Relaxed structures from a DFT study of these cases:
- an O vacancy near the interface of monoclinic HfO2(001) on amorphous SiO2
- an O vacancy with added N near the interface of monoclinic HfO2(001) on amorphous SiO2

They can include metastable forms and reference structures, such as a clean host or a free molecule. Learned potentials proposed many of the starting structures, and made any amorphous part.

A periodic cell (Hf50NO177Si39, charge +3), relaxed in r2SCAN:
267
Lattice="11.4649 0 0 0.1224 11.5557 0 0 0 26.6217" pbc="T T T"
O 10.459 1.829 0.047
O 2.88 8.618 0.044
O 7.931 8.844 0.093
O 3.425 11.293 0.059
O 1.187 6.701 0.174
O 6.083 4.131 0.261
O 2.757 2.264 0.471
O 9.642 5.241 0.528
O 0.578 9.275 0.46
O 7.426 0.251 0.569
Hf 5.659 11.384 0.605
O 5.48 6.981 0.691
Hf 3.567 6.751 0.842
Hf 9.987 8.989 0.921
Hf 0.753 2.207 1.154
Hf 7.71 4.475 1.169
Hf 9.103 0.766 1.336
Hf 4.669 3.156 1.318
Hf 0.117 5.553 1.519
Hf 2.385 10.067 1.494
Hf 6.814 7.98 1.629
O 1.165 0.285 1.743
O 3.574 4.887 1.713
O 8.268 2.672 1.77
O 5.824 9.711 1.853
O 10.619 7.329 1.974
O 5.438 1.43 2.329
O 7.728 6.14 2.419
O 10.102 10.669 2.366
O 0.881 3.745 2.492
O 3.263 8.32 2.524
O 10.784 1.721 2.696
O 8.596 8.643 2.705
O 6.268 4.006 2.787
O 1.619 6.239 2.814
O 3.814 10.933 2.763
O 8.104 0.526 3.239
O 3.49 2.815 3.181
O 10.305 5.089 3.207
O 1.21 9.699 3.225
O 5.86 7.548 3.452
Hf 7.106 2.261 3.615
Hf 2.589 4.59 3.627
Hf 0.304 11.519 3.589
Hf 9.476 6.933 3.653
Hf 4.809 9.316 3.689
Hf 3.943 1.028 3.969
Hf 8.643 10.281 4.042
Hf 10.822 3.324 4.081
Hf 6.298 5.662 4.103
Hf 1.746 7.904 4.058
O 1.905 0.742 4.392
O 4.295 5.348 4.445
O 6.629 9.998 4.437
O 8.818 2.992 4.482
O 11.199 7.537 4.54
O 5.831 1.276 5.013
O 10.512 10.523 5.018
O 1.269 3.596 5.06
O 8.186 5.894 5.078
O 3.613 8.206 5.118
O 11.112 1.443 5.311
O 4.343 10.684 5.332
O 6.561 3.745 5.376
O 2.028 6.035 5.392
O 8.922 8.352 5.379
O 3.56 2.03 5.862
O 10.458 4.344 5.923
O 1.335 8.961 5.883
O 8.247 11.289 5.906
O 5.929 6.563 6.018
Hf 1.565 1.713 6.218
Hf 6.253 10.936 6.244
Hf 8.45 4.019 6.284
Hf 3.908 6.299 6.298
Hf 10.834 8.578 6.286
Hf 9.868 0.417 6.641
Hf 5.279 2.704 6.666
Hf 0.737 5.007 6.706
Hf 7.665 7.307 6.727
Hf 3.086 9.614 6.671
O 2.131 11.429 7.05
O 4.328 4.487 7.133
O 6.676 9.088 7.078
O 8.942 2.231 7.157
O 11.246 6.786 7.19
O 10.826 10.268 7.618
O 6.178 1.02 7.669
O 1.608 3.317 7.685
O 8.52 5.621 7.731
O 3.969 7.915 7.716
O 0.057 1.25 7.936
O 4.749 10.489 7.945
O 6.959 3.59 8.022
O 2.401 5.864 8.003
O 9.325 8.146 8.08
O 8.778 0.086 8.505
O 4.202 2.368 8.511
O 1.958 9.241 8.452
O 11.093 4.625 8.602
O 6.609 6.993 8.672
Hf 1.094 11.072 8.805
Hf 7.857 1.875 8.909
Hf 3.253 4.138 8.925
Hf 5.621 8.762 8.879
Hf 10.171 6.398 8.995
Hf 9.349 9.859 9.212
Hf 4.697 0.574 9.265
Hf 0.079 2.811 9.339
Hf 2.464 7.474 9.301
Hf 7.016 5.156 9.384
O 2.717 0.143 9.714
O 7.395 9.481 9.653
O 5.006 4.889 9.847
O 0.467 7.056 9.821
O 9.549 2.429 9.942
O 11.214 9.938 10.156
O 6.572 0.837 10.306
O 1.921 3.108 10.286
O 8.875 5.274 10.326
O 4.329 7.721 10.328
O 0.448 0.852 10.504
O 7.236 3.29 10.648
O 2.709 5.579 10.641
O 5.13 10.18 10.567
O 4.274 1.685 11.045
O 9.645 7.698 11.015
O 2.03 8.841 11.007
O 8.967 10.907 11.138
O 11.151 3.792 11.291
Hf 7.05 10.426 11.436
Hf 2.326 1.157 11.518
Hf 0.131 8.198 11.538
Hf 9.127 3.684 11.592
Hf 4.612 5.911 11.588
O 6.631 6.131 11.583
Hf 3.701 9.369 11.799
Hf 10.851 11.243 11.781
Hf 5.989 2.198 11.884
Hf 1.439 4.517 11.977
Hf 8.229 7.098 12.417
O 7.152 8.777 12.421
O 3.26 11.151 12.41
O 4.947 3.981 12.498
N 9.467 1.231 12.699
O 1.212 6.882 12.683
O 2.486 2.906 12.783
O 10.995 9.599 12.771
O 6.218 0.212 12.905
O 3.821 7.657 12.935
O 0.729 0.55 13.031
O 9.501 5.305 12.989
O 7.543 2.99 13.234
O 3.143 5.339 13.272
Si 3.828 3.401 13.594
Si 2.555 6.837 13.627
O 4.719 1.929 13.71
O 0.532 4.666 13.743
O 8.99 0.941 13.817
O 9.93 3.159 14.158
Si 10.487 4.712 14.209
O 1.724 9.777 14.208
Si 5.395 0.55 14.288
O 8.521 7.28 14.366
Si 1.096 11.3 14.423
Si 8.477 2.555 14.473
O 4.551 11.027 14.961
O 3.589 3.62 15.137
O 2.304 7.39 15.117
O 11.154 11.181 15.221
O 2.065 0.495 15.351
O 6.495 0.919 15.386
Si 1.814 8.872 15.582
O 10.335 5.123 15.735
O 9.256 9.38 15.731
Si 8.589 7.895 15.86
O 8.123 2.618 16.024
Si 3.37 11.203 16.095
O 0.354 8.874 16.252
Si 10.641 10.013 16.252
O 7.103 7.94 16.476
O 2.869 9.71 16.496
Si 6.746 1.926 16.642
Si 4.191 3.813 16.615
O 5.64 3.079 16.721
O 4.312 5.405 16.734
O 9.459 7.095 16.985
Si 10.469 5.852 17.181
O 3.716 0.542 17.339
O 0.527 6.343 17.44
O 3.167 3.131 17.647
O 4.801 7.887 17.619
O 10.441 10.65 17.696
Si 6.319 8.451 17.794
O 6.485 10.058 17.777
O 6.928 1.094 17.983
Si 4.306 6.392 18.015
Si 3.076 1.674 18.354
O 10.119 4.878 18.441
O 1.548 1.324 18.709
O 2.852 6.418 18.663
Si 6.963 11.222 18.799
Si 1.279 6.615 18.861
O 5.375 5.727 19.025
O 6.851 7.865 19.225
Si 10.045 10.912 19.244
O 1.02 8.12 19.34
O 8.437 10.953 19.39
O 4.013 1.713 19.648
O 10.597 0.75 19.677
Si 0.494 1.572 19.939
O 0.072 3.111 19.935
Si 10.9 4.575 19.868
O 5.824 11.245 19.934
O 0.672 5.613 19.963
Si 6.373 6.523 20.019
O 10.649 9.75 20.18
O 7.624 5.585 20.363
Si 0.654 9.148 20.504
O 1.814 10.291 20.496
Si 4.81 0.791 20.712
O 9.932 4.76 21.142
O 1.227 1.134 21.331
O 5.922 1.715 21.416
O 5.519 6.809 21.381
Si 8.433 5.016 21.647
O 3.682 0.099 21.663
Si 2.204 11.341 21.684
O 5.243 4.183 21.862
O 0.61 8.515 21.999
O 7.763 3.61 22.156
Si 6.262 3.003 22.31
Si 5.052 5.683 22.454
O 8.37 6.162 22.811
O 3.555 5.808 22.995
O 1.704 10.642 23.084
Si 0.758 9.325 23.393
O 6.008 2.461 23.828
O 5.99 5.776 23.777
O 10.774 9.761 23.947
Si 7.364 6.545 24.034
O 10.111 0.666 24.28
O 11.269 2.945 24.349
O 1.661 4.753 24.28
O 7.082 8.108 24.279
Si 3.2 5.171 24.45
O 3.488 1.388 24.534
O 1.338 8.352 24.549
O 8.267 10.37 24.459
O 10.63 5.431 24.728
Si 4.759 2.405 24.826
Si 9.794 10.733 24.76
O 4.068 3.855 24.856
Si 0.316 4.338 24.997
Si 11.073 1.585 25.146
Si 7.26 9.384 25.262
O 8.059 5.961 25.401
O 3.469 6.209 25.613
O 1.094 1.033 25.66
O 5.921 10.167 25.676
Si 9.639 6.15 25.77
Si 2.734 1.056 25.929
O 10.101 7.66 25.99
Si 1.381 8.18 26.143
O 5.175 1.801 26.305
O 9.955 10.748 26.389
O 0.539 4.057 26.61

A periodic cell (Hf50NO177Si39, charge +1), relaxed in r2SCAN:
267
Lattice="11.4649 0 0 0.1224 11.5557 0 0 0 26.6217" pbc="T T T"
O 0.523 4.093 0.022
O 2.881 8.659 0.046
O 10.477 1.847 0.062
O 7.94 8.878 0.111
O 3.441 11.331 0.073
O 1.195 6.734 0.201
O 6.097 4.181 0.271
O 2.762 2.308 0.482
O 0.588 9.312 0.477
O 7.449 0.286 0.584
O 9.649 5.299 0.552
Hf 5.675 11.434 0.642
O 5.487 7.037 0.715
Hf 3.574 6.804 0.879
Hf 9.993 9.041 0.948
Hf 0.762 2.26 1.184
Hf 7.714 4.535 1.195
Hf 4.686 3.213 1.347
Hf 9.111 0.826 1.366
Hf 2.395 10.114 1.513
Hf 0.127 5.605 1.562
O 1.174 0.335 1.745
O 3.586 4.94 1.726
Hf 6.825 8.028 1.666
O 8.282 2.732 1.772
O 5.842 9.765 1.869
O 10.629 7.385 1.989
O 5.455 1.482 2.337
O 7.741 6.198 2.446
O 10.113 10.727 2.368
O 0.901 3.798 2.517
O 3.279 8.379 2.535
O 10.798 1.783 2.712
O 8.61 8.703 2.725
O 6.277 4.069 2.795
O 1.641 6.3 2.835
O 3.831 10.996 2.764
O 3.524 2.891 3.204
O 10.332 5.162 3.238
O 1.231 9.767 3.244
O 8.126 0.6 3.257
O 5.874 7.617 3.477
Hf 0.207 0.035 3.615
Hf 7.129 2.34 3.648
Hf 2.611 4.661 3.671
Hf 9.498 7.008 3.695
Hf 4.823 9.39 3.717
Hf 3.96 1.091 3.993
Hf 10.847 3.393 4.123
Hf 6.314 5.729 4.146
Hf 1.762 7.969 4.099
Hf 8.66 10.351 4.07
O 1.92 0.834 4.386
O 6.645 10.068 4.444
O 8.838 3.085 4.482
O 4.312 5.436 4.463
O 11.216 7.617 4.556
O 5.85 1.362 5.011
O 10.535 10.607 5.022
O 1.296 3.686 5.082
O 8.213 5.978 5.104
O 3.636 8.294 5.139
O 11.138 1.525 5.319
O 4.363 10.773 5.327
O 6.583 3.831 5.364
O 2.051 6.127 5.413
O 8.948 8.436 5.401
O 3.578 2.098 5.879
O 1.353 9.024 5.903
O 8.268 11.363 5.905
O 10.486 4.417 5.95
O 5.959 6.642 6.047
Hf 1.58 1.796 6.253
Hf 8.466 4.118 6.316
Hf 3.924 6.402 6.348
Hf 10.852 8.667 6.334
Hf 6.27 11.015 6.265
Hf 9.891 0.492 6.662
Hf 5.296 2.8 6.681
Hf 3.1 9.71 6.707
Hf 0.753 5.115 6.756
Hf 7.698 7.395 6.782
O 2.12 11.502 7.018
O 8.949 2.305 7.119
O 4.348 4.58 7.129
O 6.723 9.183 7.099
O 11.262 6.887 7.207
O 6.197 1.11 7.641
O 10.851 10.353 7.626
O 1.626 3.408 7.702
O 4.007 8.012 7.749
O 8.558 5.704 7.769
O 0.081 1.348 7.944
O 4.773 10.577 7.914
O 6.979 3.693 7.974
O 2.439 5.969 8.021
O 9.353 8.249 8.127
O 8.805 0.174 8.49
O 4.255 2.482 8.525
O 2.001 9.362 8.473
O 11.137 4.761 8.632
O 6.652 7.097 8.692
Hf 1.085 11.17 8.841
Hf 7.87 1.957 8.878
Hf 5.675 8.876 8.925
Hf 3.284 4.249 8.955
Hf 10.229 6.551 9.086
Hf 4.697 0.652 9.261
Hf 9.369 9.986 9.301
Hf 0.138 2.937 9.362
Hf 7.025 5.253 9.404
Hf 2.53 7.606 9.378
O 2.693 0.303 9.643
O 7.417 9.619 9.704
O 0.539 7.242 9.806
O 9.596 2.518 9.867
O 5.022 4.953 9.866
O 6.579 0.9 10.244
O 11.258 10.147 10.191
O 1.996 3.211 10.303
O 8.857 5.466 10.417
O 4.441 7.78 10.386
O 7.277 3.358 10.509
O 5.157 10.289 10.492
O 0.431 1.019 10.56
O 2.735 5.681 10.653
O 9.796 7.759 10.987
O 2.171 8.899 11.043
O 4.302 1.654 11.063
O 8.984 11.054 11.134
O 11.219 3.938 11.246
Hf 2.308 1.211 11.513
Hf 9.163 3.713 11.55
O 6.618 6.134 11.568
Hf 0.23 8.445 11.556
Hf 7.069 10.543 11.575
Hf 4.593 5.972 11.653
Hf 6.094 2.277 11.787
Hf 10.637 0.039 11.905
Hf 3.906 9.495 11.896
Hf 1.512 4.568 12.043
Hf 8.298 7.024 12.291
O 7.439 8.764 12.262
O 3.028 11.143 12.33
O 4.918 3.911 12.519
O 1.177 7.039 12.729
O 10.959 9.832 12.719
O 7.24 0.804 12.845
O 2.51 2.865 12.822
N 9.729 1.868 12.948
O 7.549 3.228 13.043
O 3.858 7.743 12.984
O 9.584 4.99 13.109
O 5.493 10.565 13.066
O 0.721 0.62 13.175
O 3.128 5.472 13.239
O 4.787 1.631 13.606
Si 3.942 3.091 13.56
Si 2.547 6.95 13.621
Si 8.179 1.869 13.712
O 0.632 4.664 13.805
O 10.471 2.602 14.019
Si 5.043 0.082 14.238
Si 10.601 4.274 14.197
O 8.366 7.046 14.258
O 1.583 9.826 14.336
Si 0.844 11.304 14.534
O 3.916 11.082 15.043
O 3.74 3.494 15.065
O 2.299 7.428 15.145
O 10.808 11.029 15.117
O 8.074 1.847 15.322
O 6.152 0.252 15.379
Si 1.656 8.835 15.639
O 9.067 9.091 15.711
O 1.543 0.441 15.765
O 10.354 4.535 15.77
Si 8.455 7.584 15.768
O 0.145 8.708 16.18
Si 10.418 9.828 16.151
Si 6.798 1.432 16.27
Si 2.956 11.177 16.329
O 5.833 2.728 16.457
Si 4.467 3.61 16.498
O 7.003 7.667 16.465
O 4.687 5.191 16.695
O 2.559 9.645 16.727
O 9.324 6.657 16.78
Si 10.376 5.476 17.091
O 0.361 6.148 17.382
O 3.504 0.419 17.546
O 3.415 3.062 17.584
O 4.738 7.718 17.619
O 10.26 10.47 17.602
O 7.153 0.822 17.715
Si 6.268 8.266 17.766
O 6.493 9.859 17.78
Si 4.312 6.18 17.926
O 2.766 6.101 18.308
Si 3.074 1.728 18.42
O 10.043 4.615 18.447
Si 1.242 6.338 18.731
Si 7.03 11.087 18.694
O 1.507 1.635 18.76
O 5.212 5.615 19.144
O 6.798 7.704 19.208
Si 10.04 10.701 19.174
O 1.105 7.8 19.391
O 8.441 10.787 19.434
O 10.692 0.492 19.583
O 3.99 1.76 19.733
O 0.723 5.263 19.821
O 5.87 11.321 19.788
Si 10.814 4.406 19.886
Si 0.436 1.476 19.974
Si 6.283 6.415 20.044
O 10.691 9.495 20.03
O 11.203 2.891 20.224
O 7.53 5.468 20.383
Si 0.687 8.928 20.45
O 1.835 10.091 20.431
Si 4.839 0.759 20.674
O 9.908 4.878 21.14
O 1.246 0.949 21.288
O 5.505 6.776 21.434
O 5.913 1.656 21.479
Si 2.249 11.165 21.595
O 3.847 11.495 21.553
Si 8.4 5.003 21.662
O 5.258 4.153 21.93
O 0.585 8.407 21.992
O 7.784 3.571 22.187
Si 6.279 2.961 22.346
Si 5.049 5.656 22.512
O 8.313 6.165 22.811
O 3.546 5.79 23.029
O 1.778 10.503 23.019
Si 0.76 9.255 23.364
O 5.971 5.788 23.843
O 6.038 2.455 23.875
O 10.797 9.781 23.899
Si 7.347 6.569 24.061
O 10.137 0.679 24.282
O 1.666 4.754 24.329
O 7.068 8.133 24.303
O 11.252 2.977 24.379
Si 3.201 5.184 24.5
O 8.294 10.371 24.455
O 3.51 1.413 24.557
O 1.312 8.321 24.564
O 10.636 5.472 24.749
Si 9.825 10.737 24.75
Si 4.779 2.426 24.862
O 4.087 3.875 24.888
Si 0.306 4.365 25.032
Si 11.085 1.601 25.163
Si 7.271 9.418 25.282
O 8.073 6 25.415
O 1.112 1.056 25.649
O 3.474 6.234 25.646
O 5.946 10.224 25.691
Si 9.651 6.201 25.794
Si 2.742 1.092 25.95
O 10.112 7.712 25.998
Si 1.381 8.209 26.164
O 5.19 1.84 26.341
O 9.983 10.76 26.373

A periodic cell (Hf50NO177Si39, charge -1), relaxed in r2SCAN:
267
Lattice="11.4649 0 0 0.1224 11.5557 0 0 0 26.6217" pbc="T T T"
O 0.54 4.099 0.034
O 10.474 1.866 0.09
O 2.869 8.66 0.074
O 7.931 8.852 0.11
O 3.434 11.331 0.072
O 1.173 6.743 0.19
O 6.134 4.177 0.288
O 2.763 2.308 0.497
O 9.643 5.302 0.525
O 0.573 9.322 0.502
O 7.435 0.267 0.611
O 5.451 7.032 0.736
Hf 5.662 11.416 0.682
Hf 3.54 6.794 0.925
Hf 9.982 9.032 0.976
Hf 0.763 2.247 1.211
Hf 7.742 4.506 1.23
Hf 9.107 0.804 1.395
Hf 4.71 3.206 1.375
Hf 2.393 10.111 1.542
Hf 0.123 5.598 1.577
O 3.594 4.916 1.727
Hf 6.811 8 1.679
O 1.173 0.327 1.754
O 8.29 2.702 1.79
O 5.843 9.742 1.877
O 10.615 7.369 1.987
O 5.456 1.458 2.345
O 10.113 10.702 2.385
O 0.896 3.786 2.528
O 7.735 6.178 2.45
O 3.276 8.365 2.549
O 10.794 1.761 2.72
O 8.601 8.682 2.727
O 6.279 4.035 2.811
O 1.66 6.288 2.812
O 3.846 10.983 2.758
O 3.534 2.874 3.216
O 10.32 5.14 3.225
O 8.128 0.575 3.278
O 1.239 9.757 3.263
O 5.873 7.593 3.487
Hf 0.194 0.02 3.644
Hf 7.125 2.312 3.686
Hf 2.602 4.637 3.691
Hf 9.482 6.988 3.716
Hf 4.819 9.366 3.742
Hf 3.957 1.071 4.02
Hf 10.839 3.37 4.144
Hf 1.759 7.949 4.125
Hf 8.647 10.318 4.101
Hf 6.307 5.701 4.173
O 1.918 0.814 4.38
O 6.633 10.048 4.445
O 8.833 3.064 4.48
O 4.307 5.403 4.461
O 11.211 7.591 4.544
O 5.849 1.331 5.024
O 10.528 10.582 5.025
O 1.295 3.658 5.082
O 8.209 5.947 5.104
O 3.635 8.269 5.145
O 11.131 1.495 5.314
O 4.352 10.749 5.329
O 6.582 3.796 5.385
O 2.049 6.098 5.399
O 8.94 8.401 5.394
O 3.574 2.057 5.892
O 10.476 4.38 5.946
O 1.345 8.974 5.917
O 8.255 11.301 5.929
O 5.945 6.591 6.048
Hf 1.57 1.751 6.275
Hf 6.251 10.967 6.303
Hf 8.458 4.07 6.354
Hf 3.912 6.359 6.372
Hf 10.837 8.625 6.356
Hf 9.878 0.457 6.69
Hf 5.294 2.757 6.722
Hf 3.091 9.676 6.739
Hf 0.746 5.081 6.776
Hf 7.688 7.344 6.809
O 2.092 11.452 7.001
O 8.916 2.253 7.104
O 4.343 4.54 7.133
O 6.682 9.117 7.07
O 11.261 6.85 7.191
O 10.839 10.305 7.616
O 6.189 1.057 7.656
O 1.623 3.357 7.695
O 3.982 7.956 7.747
O 8.55 5.647 7.76
O 0.069 1.303 7.919
O 4.759 10.533 7.915
O 6.966 3.637 8.016
O 2.425 5.913 8.02
O 9.337 8.191 8.104
O 8.821 0.139 8.513
O 4.254 2.445 8.534
O 2.009 9.33 8.496
O 11.133 4.726 8.594
O 6.631 7.026 8.684
Hf 7.854 1.912 8.937
Hf 5.638 8.809 8.932
Hf 1.057 11.128 8.865
Hf 3.283 4.206 8.983
Hf 10.203 6.499 9.11
Hf 4.707 0.623 9.319
Hf 0.133 2.901 9.348
Hf 9.341 9.923 9.325
Hf 2.49 7.552 9.42
Hf 7.021 5.194 9.471
O 2.674 0.305 9.603
O 7.376 9.549 9.644
O 9.6 2.513 9.803
O 0.511 7.183 9.808
O 5.008 4.892 9.886
O 11.249 10.07 10.155
O 6.606 0.863 10.262
O 1.992 3.163 10.297
O 8.845 5.452 10.401
O 4.424 7.733 10.386
O 0.386 0.985 10.53
O 5.125 10.237 10.48
O 7.317 3.296 10.595
O 2.727 5.626 10.662
O 9.766 7.753 10.946
O 4.327 1.61 11.089
O 2.121 8.79 11.07
O 8.934 10.903 11.129
O 11.203 3.926 11.162
Hf 2.297 1.163 11.505
Hf 9.204 3.548 11.606
O 6.6 6.058 11.579
Hf 0.171 8.45 11.574
Hf 7.006 10.406 11.58
Hf 4.575 5.869 11.697
Hf 10.515 0.119 11.923
Hf 3.904 9.399 11.911
Hf 6.162 2.162 11.952
Hf 1.467 4.48 12.049
O 7.445 8.638 12.229
O 3.015 11.065 12.227
Hf 8.334 6.911 12.285
O 4.923 3.884 12.555
N 9.542 1.75 12.716
O 1.071 6.916 12.726
O 10.925 9.858 12.71
O 2.517 2.812 12.809
O 6.69 0.462 12.916
O 9.601 5.182 12.992
O 3.789 7.601 12.952
O 0.757 0.65 13.1
O 5.405 10.158 13.117
O 7.562 3.172 13.227
O 3.031 5.368 13.274
O 4.782 1.621 13.638
Si 3.936 3.036 13.572
Si 2.459 6.86 13.593
O 0.485 4.349 13.731
Si 8.713 2.344 14.102
Si 5.427 11.547 14.057
O 1.6 9.816 14.227
Si 10.496 4.665 14.307
O 8.446 7.111 14.296
Si 0.911 11.319 14.439
O 9.701 3.386 14.866
O 4.024 11.141 14.862
O 10.861 11.143 15.038
O 3.726 3.477 15.074
O 2.206 7.393 15.102
O 6.175 0.048 15.436
O 8.131 1.599 15.419
Si 1.655 8.853 15.55
O 10.747 5.546 15.636
O 1.639 0.418 15.666
O 9.035 9.275 15.689
Si 8.414 7.765 15.752
O 0.136 8.831 16.096
Si 10.43 9.969 16.075
Si 3.097 11.154 16.142
Si 6.808 1.254 16.271
O 6.904 7.82 16.334
O 5.841 2.577 16.417
Si 4.503 3.491 16.479
O 2.652 9.627 16.571
O 4.77 5.066 16.739
O 9.18 6.977 16.978
Si 10.429 5.976 17.151
O 3.585 0.333 17.445
O 10.334 10.634 17.533
O 3.438 2.969 17.575
O 4.698 7.615 17.598
O 0.271 6.741 17.716
Si 6.204 8.229 17.722
O 7.113 0.736 17.785
Si 4.286 6.074 17.906
O 6.391 9.811 17.897
O 2.715 5.987 18.198
O 10.159 4.811 18.296
Si 3.127 1.594 18.351
O 1.564 1.465 18.73
Si 7.05 11.005 18.762
Si 1.342 6.465 18.878
O 6.789 7.581 19.112
Si 10.119 10.668 19.119
O 5.101 5.562 19.209
O 8.515 10.652 19.401
O 10.72 0.434 19.701
O 4.051 1.626 19.665
O 1.569 7.822 19.709
Si 10.844 4.461 19.751
O 10.872 9.402 19.821
Si 0.468 1.476 19.926
O 0.747 5.326 19.862
O 11.231 2.917 19.954
Si 6.246 6.356 20.011
O 5.979 11.24 19.96
O 7.483 5.389 20.339
Si 0.833 9.008 20.493
O 1.877 10.256 20.505
Si 4.893 0.738 20.706
O 9.889 4.823 21.017
O 1.273 1.109 21.313
O 5.533 6.781 21.422
O 5.941 1.706 21.462
Si 8.405 4.986 21.6
O 3.752 0.041 21.664
Si 2.264 11.325 21.674
O 5.264 4.169 21.961
O 0.577 8.57 22.039
O 7.801 3.584 22.213
Si 6.293 2.981 22.364
Si 5.07 5.682 22.519
O 8.337 6.189 22.715
O 3.573 5.824 23.056
O 1.753 10.66 23.089
Si 0.764 9.383 23.42
O 6.016 5.824 23.827
O 6.046 2.443 23.883
Si 7.402 6.602 23.994
O 10.786 9.851 23.957
O 10.095 0.73 24.325
O 1.707 4.716 24.331
O 7.112 8.165 24.258
O 11.246 3.001 24.397
Si 3.228 5.194 24.521
O 8.273 10.412 24.491
O 3.506 1.441 24.573
O 1.327 8.413 24.584
O 10.701 5.51 24.749
Si 9.795 10.787 24.801
Si 4.793 2.432 24.882
O 4.138 3.898 24.897
Si 0.338 4.378 25.048
Si 11.075 1.633 25.193
O 8.131 6.023 25.327
Si 7.264 9.418 25.295
O 1.105 1.072 25.656
O 3.459 6.243 25.672
O 5.931 10.204 25.71
Si 9.681 6.221 25.778
Si 2.739 1.101 25.965
O 10.128 7.735 25.993
Si 1.369 8.229 26.184
O 5.199 1.841 26.356
O 9.962 10.787 26.418
